Relaxed structures: I4/mcm W2B(211) on P63/mmc Ru(10-10)

2 cells of W2B(211) on 6 of Ru(10-10), with [11-3] along [0001]; the film is strained by +5.0% and −0.9% in the plane and −1.0% along its normal. The learned potential PET-MAD placed the film on the substrate, for up to three pairs of terminations. DFT then relaxed up to 6 Å on each side of the interface, with the rest of the substrate held and the rest of the film rigid, and the same atoms of each slab alone.

The interface (24 B, 60 Ru and 48 W atoms), relaxed in r2SCAN+rVV10:
132
Lattice="0 8.5338 0 -8.0975 -4.2669 0 0 0 38.4" pbc="T T F"
Ru -8.097 -1.071 7.635
Ru -5.397 -1.071 7.635
Ru -2.698 -1.071 7.635
Ru -8.097 3.196 7.635
Ru -5.397 3.196 7.635
Ru -2.698 3.196 7.635
Ru -6.746 -3.204 8.297
Ru -6.746 1.063 8.297
Ru -4.047 1.063 8.297
Ru -1.348 1.063 8.297
Ru -4.047 5.33 8.297
Ru -1.348 5.33 8.297
Ru -6.749 -1.068 9.82
Ru -4.05 -1.068 9.82
Ru -6.749 3.199 9.82
Ru -4.05 3.199 9.82
Ru -1.35 3.199 9.82
Ru -1.35 7.466 9.82
Ru -5.399 1.065 10.59
Ru -2.699 1.065 10.59
Ru 0 1.065 10.59
Ru -5.399 5.332 10.59
Ru -2.699 5.332 10.59
Ru 0 5.332 10.59
Ru -5.399 -1.067 12.175
Ru -2.7 -1.067 12.175
Ru -5.399 3.2 12.175
Ru -2.7 3.2 12.175
Ru -0.001 3.2 12.175
Ru -0.001 7.466 12.175
Ru -6.743 -3.209 12.949
Ru -6.749 1.073 12.933
Ru -4.047 1.071 12.94
Ru -1.353 1.061 12.942
Ru -4.05 5.327 12.937
Ru -1.352 5.336 12.943
Ru -6.762 -1.084 14.497
Ru -4.054 -1.079 14.499
Ru -6.746 3.211 14.541
Ru -4.065 3.204 14.525
Ru -1.361 3.195 14.508
Ru -1.341 7.472 14.539
Ru -8.08 1.052 15.237
Ru -5.405 1.067 15.223
Ru -2.731 1.078 15.227
Ru -0.006 1.076 15.243
Ru -5.379 5.321 15.257
Ru -2.713 5.332 15.262
Ru -5.341 -1.081 16.758
Ru -2.697 3.191 16.833
Ru -8.081 3.257 16.838
Ru -2.743 -1.086 16.854
Ru -5.42 3.218 16.916
Ru -0.062 3.166 16.888
Ru -1.26 5.384 17.436
Ru -6.747 0.918 17.496
Ru -1.498 1.027 17.53
Ru -6.674 -3.061 17.557
Ru -4.072 1.076 17.572
Ru -3.97 5.27 17.788
B -3.88 3.057 18.802
W -4.403 -1.094 19.227
B -7.963 1.262 19.185
W -1.704 3.857 19.412
W -0.243 0.868 19.487
W -1.758 6.852 19.496
W -5.7 1.814 19.599
W -7.041 -0.973 19.749
W -5.745 4.537 19.668
W -2.915 1.103 19.975
B -7.615 3.015 20.113
B -3.532 5.331 20.061
B -7.182 -2.912 21.331
B -3.19 -0.854 21.253
W -3.789 3.289 21.307
W -7.85 1.083 21.419
W -5.012 -2.365 21.713
W -1.065 2.567 21.729
W -0.982 -0.279 21.768
W -5.114 0.416 21.759
W -6.372 3.302 22.124
W -2.308 5.436 22.073
B -6.95 -1.104 22.161
B -2.91 1.071 22.263
B -6.62 1.307 23.421
B -2.575 3.436 23.384
W -7.194 -3.071 23.593
W -3.149 -0.961 23.575
W -4.411 1.959 23.879
W -0.358 4.072 23.863
W -4.474 4.749 23.942
W -0.431 6.873 23.973
W -5.724 -0.864 24.242
W -1.675 1.269 24.242
B -6.318 3.207 24.393
B -2.269 5.34 24.393
B -5.964 -2.813 25.614
B -1.916 -0.679 25.614
W -6.561 1.26 25.767
W -2.512 3.393 25.767
W -7.918 -1.554 26.119
W -3.869 0.58 26.119
W -7.793 4.173 26.052
W -3.744 6.307 26.052
W -5.085 3.495 26.408
W -1.036 5.628 26.408
B -5.703 -1 26.539
B -1.654 1.133 26.539
B -5.351 1.568 27.814
B -1.302 3.702 27.814
W -5.919 -2.925 27.994
W -1.87 -0.792 27.994
W -7.141 -0.057 28.257
W -3.092 2.076 28.257
W -7.311 2.826 28.356
W -3.262 4.959 28.356
W -4.444 -0.672 28.507
W -0.395 1.462 28.507
B -5.064 3.341 28.695
B -1.015 5.475 28.695
W -5.294 1.409 30.133
W -1.246 3.542 30.133
B -4.672 6.07 30.23
B -0.624 8.204 30.23
W -6.474 4.431 30.306
W -2.426 6.564 30.306
W -6.639 -1.295 30.436
W -2.59 0.838 30.436
W -7.904 1.625 30.575
W -3.856 3.759 30.575
B -4.367 -0.686 30.78
B -0.318 1.447 30.78

The strained slab of I4/mcm W2B(211) alone (24 B and 48 W atoms), relaxed in r2SCAN+rVV10:
72
Lattice="0 8.5338 0 -8.0975 -4.2669 0 0 0 25.6" pbc="T T F"
B -7.904 1.097 6.998
B -3.854 3.232 6.997
W -4.393 -1.187 7.21
W -0.344 0.943 7.217
W -5.651 1.733 7.387
B -7.629 2.883 7.423
W -1.606 3.872 7.385
B -3.581 5.018 7.417
W -5.797 4.517 7.486
W -1.748 6.649 7.485
W -7.01 -1.028 7.681
W -2.962 1.105 7.68
B -7.236 -3.023 9.075
B -3.19 -0.894 9.075
W -7.841 1.13 9.261
W -3.793 3.266 9.261
W -5.005 -2.41 9.462
W -0.956 -0.276 9.461
W -5.109 0.458 9.548
W -1.059 2.593 9.545
W -6.376 3.304 9.867
W -2.327 5.436 9.866
B -6.936 -1.052 10.008
B -2.886 1.084 10.008
B -6.61 1.326 11.233
B -2.561 3.458 11.233
W -7.197 -3.061 11.371
W -3.148 -0.927 11.373
W -4.407 1.953 11.677
W -0.358 4.086 11.677
W -4.484 4.748 11.767
W -0.436 6.881 11.767
W -5.725 -0.863 12.041
W -1.676 1.27 12.041
B -6.319 3.208 12.193
B -2.271 5.342 12.193
B -5.966 -2.811 13.413
B -1.917 -0.678 13.413
W -6.562 1.261 13.567
W -2.513 3.395 13.567
W -7.919 -1.552 13.919
W -3.87 0.581 13.919
W -7.794 4.175 13.851
W -3.745 6.308 13.851
W -5.086 3.496 14.208
W -1.037 5.63 14.208
B -5.705 -0.999 14.338
B -1.656 1.135 14.338
B -5.352 1.57 15.614
B -1.304 3.703 15.614
W -5.92 -2.924 15.794
W -1.871 -0.79 15.794
W -7.142 -0.056 16.056
W -3.094 2.078 16.056
W -7.312 2.827 16.156
W -3.263 4.961 16.156
W -4.445 -0.67 16.307
W -0.397 1.463 16.307
B -5.065 3.343 16.494
B -1.016 5.476 16.494
W -5.296 1.41 17.933
W -1.247 3.544 17.933
B -4.674 -2.462 18.029
B -0.625 -0.329 18.029
W -6.476 4.432 18.106
W -2.427 6.566 18.106
W -6.64 -1.294 18.235
W -2.592 0.84 18.235
W -7.906 1.627 18.375
W -3.857 3.76 18.375
B -4.368 -0.685 18.58
B -0.319 1.448 18.58
